Relaxed structures from a DFT study of SiH2N(C(CH3)(NCH3))(CH3) adsorbed on Ir(111)

They can include metastable forms and reference structures, such as a clean host or a free molecule. Learned potentials proposed many of the starting structures, and made any amorphous part.

A slab (C4H11Ir96N2Si), relaxed in rev-vdW-DF2 with the first 64 atoms held:
114
Lattice="10.9144 0 0 -5.4572 9.4522 0 0 0 27.5" pbc="T T F"
Ir 1.364 0.788 6
Ir 4.093 0.788 6
Ir 6.822 0.788 6
Ir 9.55 0.788 6
Ir 0 3.151 6
Ir 2.729 3.151 6
Ir 5.457 3.151 6
Ir 8.186 3.151 6
Ir -1.364 5.514 6
Ir 1.364 5.514 6
Ir 4.093 5.514 6
Ir 6.822 5.514 6
Ir -2.729 7.877 6
Ir 0 7.877 6
Ir 2.729 7.877 6
Ir 5.457 7.877 6
Ir 0 0 8.228
Ir 2.729 0 8.228
Ir 5.457 0 8.228
Ir 8.186 0 8.228
Ir -1.364 2.363 8.228
Ir 1.364 2.363 8.228
Ir 4.093 2.363 8.228
Ir 6.822 2.363 8.228
Ir -2.729 4.726 8.228
Ir 0 4.726 8.228
Ir 2.729 4.726 8.228
Ir 5.457 4.726 8.228
Ir -4.093 7.089 8.228
Ir -1.364 7.089 8.228
Ir 1.364 7.089 8.228
Ir 4.093 7.089 8.228
Ir 0 1.575 10.456
Ir 2.729 1.575 10.456
Ir 5.457 1.575 10.456
Ir 8.186 1.575 10.456
Ir -1.364 3.938 10.456
Ir 1.364 3.938 10.456
Ir 4.093 3.938 10.456
Ir 6.822 3.938 10.456
Ir -2.729 6.301 10.456
Ir 0 6.301 10.456
Ir 2.729 6.301 10.456
Ir 5.457 6.301 10.456
Ir -4.093 8.665 10.456
Ir -1.364 8.665 10.456
Ir 1.364 8.665 10.456
Ir 4.093 8.665 10.456
Ir 1.364 0.788 12.684
Ir 4.093 0.788 12.684
Ir 6.822 0.788 12.684
Ir 9.55 0.788 12.684
Ir 0 3.151 12.684
Ir 2.729 3.151 12.684
Ir 5.457 3.151 12.684
Ir 8.186 3.151 12.684
Ir -1.364 5.514 12.684
Ir 1.364 5.514 12.684
Ir 4.093 5.514 12.684
Ir 6.822 5.514 12.684
Ir -2.729 7.877 12.684
Ir 0 7.877 12.684
Ir 2.729 7.877 12.684
Ir 5.457 7.877 12.684
Ir -1.353 2.36 14.89
Ir 1.374 2.366 14.899
Ir 4.1 2.372 14.904
Ir 6.829 2.363 14.891
Ir 0.006 4.734 14.893
Ir 2.732 4.74 14.897
Ir 5.456 4.713 14.888
Ir 8.177 4.716 14.919
Ir -1.364 7.092 14.905
Ir 1.363 7.096 14.889
Ir 4.1 7.067 14.924
Ir 6.798 7.062 14.945
Ir -2.722 9.447 14.901
Ir 2.734 9.438 14.9
Ir 5.461 9.431 14.904
Ir 5.465 0.037 14.952
Ir 2.72 1.546 17.081
Ir 8.257 1.529 17.062
Ir 0.028 1.565 17.08
Ir -1.323 3.932 17.074
Ir 1.357 3.93 17.073
Ir 4.034 3.917 17.092
Ir 6.92 3.887 17.109
Ir -2.694 6.296 17.082
Ir 0.009 6.3 17.076
Ir -4.068 8.652 17.089
Ir -1.351 8.672 17.091
Ir 1.372 8.665 17.084
Ir 4.124 8.667 17.097
Ir 5.488 1.618 17.2
Ir 5.51 6.23 17.187
Ir 2.705 6.312 17.151
N 5.978 3.116 18.789
C 4.796 3.969 19.039
N 5.13 5.449 19.224
Si 3.607 6.518 19.285
H 7.555 1.967 19.573
H 4.19 7.812 19.782
C 6.695 2.542 19.946
H 7.152 5.357 19.882
H 3.783 2.339 20.001
C 3.91 3.422 20.148
H 2.913 3.876 20.12
C 6.188 5.77 20.209
H 6.289 6.861 20.269
H 2.74 6.04 20.417
H 6.035 1.862 20.506
H 7.062 3.331 20.619
H 4.344 3.597 21.149
H 5.919 5.376 21.205

A slab (C4H11Ir96N2Si), relaxed in rev-vdW-DF2 with the first 64 atoms held:
114
Lattice="10.9144 0 0 -5.4572 9.4522 0 0 0 27.5" pbc="T T F"
Ir 1.364 0.788 6
Ir 4.093 0.788 6
Ir 6.822 0.788 6
Ir 9.55 0.788 6
Ir 0 3.151 6
Ir 2.729 3.151 6
Ir 5.457 3.151 6
Ir 8.186 3.151 6
Ir -1.364 5.514 6
Ir 1.364 5.514 6
Ir 4.093 5.514 6
Ir 6.822 5.514 6
Ir -2.729 7.877 6
Ir 0 7.877 6
Ir 2.729 7.877 6
Ir 5.457 7.877 6
Ir 0 0 8.228
Ir 2.729 0 8.228
Ir 5.457 0 8.228
Ir 8.186 0 8.228
Ir -1.364 2.363 8.228
Ir 1.364 2.363 8.228
Ir 4.093 2.363 8.228
Ir 6.822 2.363 8.228
Ir -2.729 4.726 8.228
Ir 0 4.726 8.228
Ir 2.729 4.726 8.228
Ir 5.457 4.726 8.228
Ir -4.093 7.089 8.228
Ir -1.364 7.089 8.228
Ir 1.364 7.089 8.228
Ir 4.093 7.089 8.228
Ir 0 1.575 10.456
Ir 2.729 1.575 10.456
Ir 5.457 1.575 10.456
Ir 8.186 1.575 10.456
Ir -1.364 3.938 10.456
Ir 1.364 3.938 10.456
Ir 4.093 3.938 10.456
Ir 6.822 3.938 10.456
Ir -2.729 6.301 10.456
Ir 0 6.301 10.456
Ir 2.729 6.301 10.456
Ir 5.457 6.301 10.456
Ir -4.093 8.665 10.456
Ir -1.364 8.665 10.456
Ir 1.364 8.665 10.456
Ir 4.093 8.665 10.456
Ir 1.364 0.788 12.684
Ir 4.093 0.788 12.684
Ir 6.822 0.788 12.684
Ir 9.55 0.788 12.684
Ir 0 3.151 12.684
Ir 2.729 3.151 12.684
Ir 5.457 3.151 12.684
Ir 8.186 3.151 12.684
Ir -1.364 5.514 12.684
Ir 1.364 5.514 12.684
Ir 4.093 5.514 12.684
Ir 6.822 5.514 12.684
Ir -2.729 7.877 12.684
Ir 0 7.877 12.684
Ir 2.729 7.877 12.684
Ir 5.457 7.877 12.684
Ir 5.467 0.004 14.898
Ir -1.361 2.361 14.893
Ir 1.364 2.364 14.894
Ir 4.104 2.369 14.894
Ir 6.834 2.367 14.898
Ir -2.716 4.714 14.924
Ir -0.009 4.724 14.91
Ir 2.73 4.729 14.904
Ir 5.468 4.729 14.898
Ir -4.06 7.066 14.94
Ir -1.363 7.078 14.895
Ir 1.344 7.073 14.934
Ir 4.101 7.082 14.913
Ir -2.727 9.448 14.89
Ir 5.46 9.444 14.895
Ir 2.732 9.45 14.893
Ir 0.014 1.562 17.075
Ir 2.738 1.579 17.075
Ir 5.475 1.58 17.077
Ir 8.198 1.573 17.076
Ir 1.404 3.924 17.07
Ir 4.09 3.939 17.084
Ir 6.8 3.943 17.14
Ir 2.726 6.304 17.087
Ir 5.449 6.318 17.09
Ir -4.088 8.683 17.078
Ir -1.36 8.726 17.06
Ir 1.383 8.679 17.081
Ir 4.098 8.669 17.08
Ir -1.315 3.892 17.159
Ir -2.685 6.327 17.177
Ir -0.006 6.335 17.173
N -1.346 6.061 18.818
C -1.279 4.64 19.224
Si 6.825 4.625 19.394
H 0.861 4.847 19.518
H -1.447 8.045 19.545
H 6.548 6.049 19.789
H 8.954 2.121 19.87
N 8.487 4.201 19.935
C -1.353 7.022 19.94
H 0.229 3.246 19.965
C 0.013 4.321 19.981
H 5.959 3.805 20.299
H -0.411 6.945 20.505
C 8.613 2.895 20.589
H -2.206 6.81 20.604
H 7.635 2.59 20.979
H -0.071 4.646 21.034
H -1.592 2.931 21.428

A slab (C4H11Ir96N2Si), relaxed in rev-vdW-DF2 with the first 64 atoms held:
114
Lattice="10.9144 0 0 -5.4572 9.4522 0 0 0 27.5" pbc="T T F"
Ir 1.364 0.788 6
Ir 4.093 0.788 6
Ir 6.822 0.788 6
Ir 9.55 0.788 6
Ir 0 3.151 6
Ir 2.729 3.151 6
Ir 5.457 3.151 6
Ir 8.186 3.151 6
Ir -1.364 5.514 6
Ir 1.364 5.514 6
Ir 4.093 5.514 6
Ir 6.822 5.514 6
Ir -2.729 7.877 6
Ir 0 7.877 6
Ir 2.729 7.877 6
Ir 5.457 7.877 6
Ir 0 0 8.228
Ir 2.729 0 8.228
Ir 5.457 0 8.228
Ir 8.186 0 8.228
Ir -1.364 2.363 8.228
Ir 1.364 2.363 8.228
Ir 4.093 2.363 8.228
Ir 6.822 2.363 8.228
Ir -2.729 4.726 8.228
Ir 0 4.726 8.228
Ir 2.729 4.726 8.228
Ir 5.457 4.726 8.228
Ir -4.093 7.089 8.228
Ir -1.364 7.089 8.228
Ir 1.364 7.089 8.228
Ir 4.093 7.089 8.228
Ir 0 1.575 10.456
Ir 2.729 1.575 10.456
Ir 5.457 1.575 10.456
Ir 8.186 1.575 10.456
Ir -1.364 3.938 10.456
Ir 1.364 3.938 10.456
Ir 4.093 3.938 10.456
Ir 6.822 3.938 10.456
Ir -2.729 6.301 10.456
Ir 0 6.301 10.456
Ir 2.729 6.301 10.456
Ir 5.457 6.301 10.456
Ir -4.093 8.665 10.456
Ir -1.364 8.665 10.456
Ir 1.364 8.665 10.456
Ir 4.093 8.665 10.456
Ir 1.364 0.788 12.684
Ir 4.093 0.788 12.684
Ir 6.822 0.788 12.684
Ir 9.55 0.788 12.684
Ir 0 3.151 12.684
Ir 2.729 3.151 12.684
Ir 5.457 3.151 12.684
Ir 8.186 3.151 12.684
Ir -1.364 5.514 12.684
Ir 1.364 5.514 12.684
Ir 4.093 5.514 12.684
Ir 6.822 5.514 12.684
Ir -2.729 7.877 12.684
Ir 0 7.877 12.684
Ir 2.729 7.877 12.684
Ir 5.457 7.877 12.684
Ir 2.727 0.004 14.894
Ir -1.343 2.343 14.895
Ir 4.092 2.348 14.911
Ir 6.831 2.343 14.889
Ir 1.372 2.354 14.919
Ir -2.712 4.719 14.886
Ir 0.005 4.723 14.895
Ir 2.731 4.72 14.895
Ir 5.467 4.722 14.884
Ir -4.083 7.102 14.902
Ir -1.359 7.101 14.895
Ir 1.363 7.092 14.896
Ir 4.102 7.093 14.898
Ir 2.736 9.446 14.908
Ir -5.423 9.445 14.952
Ir -0.039 9.419 14.962
Ir -2.708 6.22 17.022
Ir 2.769 1.636 17.107
Ir 5.52 1.597 17.067
Ir 8.204 1.573 17.078
Ir -1.348 3.923 17.071
Ir 6.84 3.929 17.073
Ir 1.369 3.981 17.077
Ir 4.127 3.965 17.06
Ir 0.023 6.296 17.083
Ir 2.743 6.3 17.087
Ir 5.457 6.28 17.07
Ir 1.39 8.648 17.097
Ir 4.096 8.639 17.087
Ir -0.001 1.575 17.194
Ir -4.087 8.635 17.175
Ir -1.333 8.696 17.341
N -2.841 8.397 18.876
N 2.805 1.315 19.224
C 3.456 0.007 19.265
Si 0.905 1.397 19.335
H -3.685 6.542 19.412
H 4.54 2.462 19.698
H 2.993 3.33 19.793
C -3.002 7.288 19.84
C 3.487 2.375 20.005
H -2.046 6.804 20.079
H 0.561 0.251 20.241
H 0.808 2.628 20.185
H -0.545 8.248 20.284
H 5.237 0.525 20.354
C -1.021 9.229 20.391
H -3.455 7.7 20.758
H 3.417 2.161 21.084
H -1.518 9.29 21.376
